Relaxed structures: Im-3m Na(100) on Fm-3m CaO(100)

5 cells of Na(100) on 8 of CaO(100), with [012] along [001]; the film is strained by +2.5% and +2.5% in the plane and −2.6% along its normal. The learned potential PET-MAD placed the film on the substrate, for up to three pairs of terminations. DFT then relaxed up to 6 Å on each side of the interface, with the rest of the substrate held and the rest of the film rigid, and the same atoms of each slab alone.

The interface (Ca64Na30O64), relaxed in r2SCAN+rVV10:
158
Lattice="6.7783 6.7783 0 -6.7783 6.7783 0 0 0 43.2" pbc="T T F"
Ca -1.694 5.081 6.925
Ca 1.696 5.081 6.925
Ca -5.083 8.47 6.925
Ca -1.694 8.47 6.925
Ca 1.696 8.47 6.925
Ca 5.085 8.47 6.925
Ca -1.694 11.859 6.925
Ca 1.696 11.859 6.925
O -0.001 3.386 6.956
O -3.39 6.775 6.956
O -0.001 6.775 6.956
O 3.389 6.775 6.956
O -3.39 10.165 6.956
O -0.001 10.165 6.956
O 3.389 10.165 6.956
O -0.001 13.554 6.956
O -1.695 1.694 9.301
O 1.694 1.694 9.301
Ca -3.388 3.388 9.291
Ca 0.001 3.388 9.291
O -5.085 5.084 9.301
O -1.695 5.084 9.301
O 1.694 5.084 9.301
O 5.083 5.084 9.301
Ca -6.778 6.777 9.291
Ca -3.389 6.777 9.291
Ca 0.001 6.777 9.291
Ca 3.39 6.777 9.291
O -1.695 8.473 9.301
O 1.694 8.473 9.301
Ca -3.388 10.166 9.291
Ca 0.001 10.166 9.291
O 0 0 11.683
Ca -1.695 1.695 11.683
Ca 1.695 1.695 11.683
O -3.389 3.389 11.683
O 0 3.389 11.683
O 3.389 3.389 11.683
Ca -5.084 5.084 11.683
Ca -1.695 5.084 11.683
Ca 1.695 5.084 11.683
Ca 5.084 5.084 11.683
O -3.389 6.778 11.683
O 0 6.778 11.683
O 3.389 6.778 11.683
Ca -1.695 8.473 11.683
Ca 1.695 8.473 11.683
O 0 10.168 11.683
Ca 0 0 14.079
O -1.695 1.695 14.079
O 1.695 1.695 14.079
Ca -3.389 3.389 14.079
Ca 0 3.389 14.079
Ca 3.389 3.389 14.079
O -5.084 5.084 14.079
O -1.695 5.084 14.079
O 1.695 5.084 14.079
O 5.084 5.084 14.079
Ca -3.389 6.778 14.079
Ca 0 6.778 14.079
Ca 3.389 6.778 14.079
O -1.695 8.473 14.079
O 1.695 8.473 14.079
Ca 0 10.168 14.079
O 0 0 16.476
Ca -1.695 1.695 16.476
Ca 1.695 1.695 16.476
O -3.389 3.389 16.476
O 0 3.389 16.476
O 3.389 3.389 16.476
Ca -5.084 5.084 16.476
Ca -1.695 5.084 16.476
Ca 1.695 5.084 16.476
Ca 5.084 5.084 16.476
O -3.389 6.778 16.476
O 0 6.778 16.476
O 3.389 6.778 16.476
Ca -1.695 8.473 16.476
Ca 1.695 8.473 16.476
O 0 10.168 16.476
Ca 0 0 18.872
O -1.695 1.695 18.872
O 1.695 1.695 18.872
Ca -3.389 3.389 18.872
Ca 0 3.389 18.872
Ca 3.389 3.389 18.872
O -5.084 5.084 18.872
O -1.695 5.084 18.872
O 1.695 5.084 18.872
O 5.084 5.084 18.872
Ca -3.389 6.778 18.872
Ca 0 6.778 18.872
Ca 3.389 6.778 18.872
O -1.695 8.473 18.872
O 1.695 8.473 18.872
Ca 0 10.168 18.872
O -0.004 3.39 21.242
Ca 1.69 5.084 21.234
Ca -5.081 8.47 21.234
Ca 5.084 8.47 21.237
Ca -1.695 5.074 21.272
Ca 5.084 5.088 21.275
O -3.38 6.766 21.273
O -0.016 6.79 21.272
O 3.382 6.782 21.254
Ca -1.701 8.48 21.283
Ca 1.686 8.476 21.274
O -3.376 10.173 21.261
O -0.004 10.168 21.298
O 3.376 10.17 21.276
Ca 1.692 11.858 21.282
O 0.004 13.541 21.261
O 1.683 5.086 23.508
O -5.077 8.471 23.514
O 5.086 8.468 23.51
Ca 0.001 0.054 23.636
Ca 0.036 3.345 23.609
Ca 3.325 3.418 23.633
Ca 0.01 6.744 23.627
Ca -3.415 6.791 23.628
Ca 3.384 6.78 23.607
Ca 3.417 10.125 23.647
O -5.076 5.084 23.672
O -1.673 5.053 23.669
O 5.072 5.116 23.676
O -1.729 8.485 23.678
O 1.68 8.456 23.674
Ca -0.017 10.183 23.681
Na -1.428 4.879 26.082
Na -4.919 5.106 26.248
Na 5.033 5.455 26.238
Na 1.586 8.235 26.204
Na -2.039 8.555 26.159
Na 0.993 1.347 27.786
Na 1.974 4.972 27.841
Na 4.085 9.228 28.223
Na -0.187 10.241 28.571
Na -1.537 6.575 28.78
Na 5.143 6.379 30.113
Na -4.386 5.17 30.196
Na -3.167 9.304 30.227
Na 1.359 7.712 30.312
Na -0.233 3.707 30.42
Na 2.454 5.097 32.339
Na -1.613 6.453 32.339
Na -5.68 7.808 32.339
Na 3.809 9.164 32.339
Na -0.258 10.52 32.339
Na -0.27 3.727 34.365
Na -4.337 5.082 34.365
Na 5.153 6.438 34.365
Na 1.086 7.793 34.365
Na -2.981 9.149 34.365
Na 2.442 5.086 36.398
Na -1.625 6.442 36.398
Na -5.692 7.798 36.398
Na 3.798 9.153 36.398
Na -0.269 10.509 36.398

The strained slab of Im-3m Na(100) alone (Na30), relaxed in r2SCAN+rVV10:
30
Lattice="6.7783 6.7783 0 -6.7783 6.7783 0 0 0 24" pbc="T T F"
Na -0.298 3.74 6.932
Na -4.378 5.104 6.921
Na 5.115 6.46 6.94
Na 1.046 7.811 6.932
Na -3.009 9.171 6.93
Na 2.407 5.1 8.995
Na -1.674 6.457 8.989
Na -5.727 7.812 8.989
Na 3.76 9.171 8.988
Na -0.317 10.531 8.991
Na -0.31 3.741 10.983
Na -4.379 5.096 10.992
Na 5.115 6.458 10.995
Na 1.043 7.808 10.977
Na -3.021 9.166 10.997
Na 2.403 5.099 13.019
Na -1.664 6.455 13.019
Na -5.731 7.811 13.019
Na 3.759 9.166 13.019
Na -0.308 10.522 13.019
Na -0.32 3.729 15.045
Na -4.387 5.085 15.045
Na 5.103 6.44 15.045
Na 1.035 7.796 15.045
Na -3.031 9.152 15.045
Na 2.391 5.089 17.079
Na -1.676 6.444 17.079
Na -5.743 7.8 17.079
Na 3.747 9.156 17.079
Na -0.32 10.511 17.079
